Crystal record: MgP2 (Cmce)

The starting structure is a guess, made by putting other elements into another crystal's structure, and relaxing or resizing it with learned potentials.

Method
Structure relaxed by r2SCAN in the program VASP. Also run on that structure: the hybrid HSE06 (VASP). Relaxed separately: PBEsol (VASP) and the machine-learned potential SevenNet-l3i5.

Computing times, on virtual CPUs of a shared Intel Xeon server
Method | k-points | One run
r2SCAN (VASP) | 4×4×2 | 4.6 min on 1 CPU
PBEsol (VASP) | 4×4×2 | 81 s on 1 CPU
LAK (VASP) | 4×4×2 | 6.1 min on 1 CPU
TM (VASP) | 4×4×2 | 2.2 min on 2 CPUs
HSE06 (VASP) | 6×6×4 | 13 min on 16 CPUs
B3PW91 (VASP) | 2×2×1 | 1.7 min on 1 CPU
SevenNet-l3i5 | n/a | under 1 s on 1 CPU
One run is the wall time to compute the 18-atom cell from scratch, at fixed geometry with those k-points, plus any analysis of its bands, orbitals and charges, which differs between methods. HSE06 (VASP) takes its exact exchange from every second k-point along each axis.

The formation energy's elemental references include orthorhombic P.

Structure
data_MgP2
_symmetry_space_group_name_H-M 'Cmce'
_symmetry_Int_Tables_number 64
_cell_length_a 7.435
_cell_length_b 8.321
_cell_length_c 10.861
_cell_angle_alpha 90
_cell_angle_beta 90
_cell_angle_gamma 90
loop_
_atom_site_label
_atom_site_fract_x
_atom_site_fract_y
_atom_site_fract_z
Mg1 0 0 0
Mg2 0 0.314 0.1429
P1 0 0.2208 0.3859
P2 0.2699 0.0635 0.1502

Properties
Property | r2SCAN | HSE06 | PBEsol | SevenNet-l3i5
Band gap (eV) | 1.00 | 1.37 | 0.67 | n/a
Formation energy (eV/atom) | −0.473 | n/a | −0.401 | −0.371
Volume per atom (Å³) | 18.66 | n/a | 18.42 | 19.03
Bulk modulus (GPa) | 69 | n/a | 67 | 60
Shear modulus (GPa) | 45 | n/a | 41 | 26
Debye temperature from elasticity (K) | 523 | n/a | 500 | 399

In r2SCAN the gap is direct; the valence edge is mainly P p; the conduction edge is mainly P s and Mg s. The hybrid B3PW91 in the program VASP disagrees on the band gap, giving 1.86 eV.

Stability
At 0 K, SevenNet-l3i5 finds no imaginary vibration in a supercell of 72 atoms.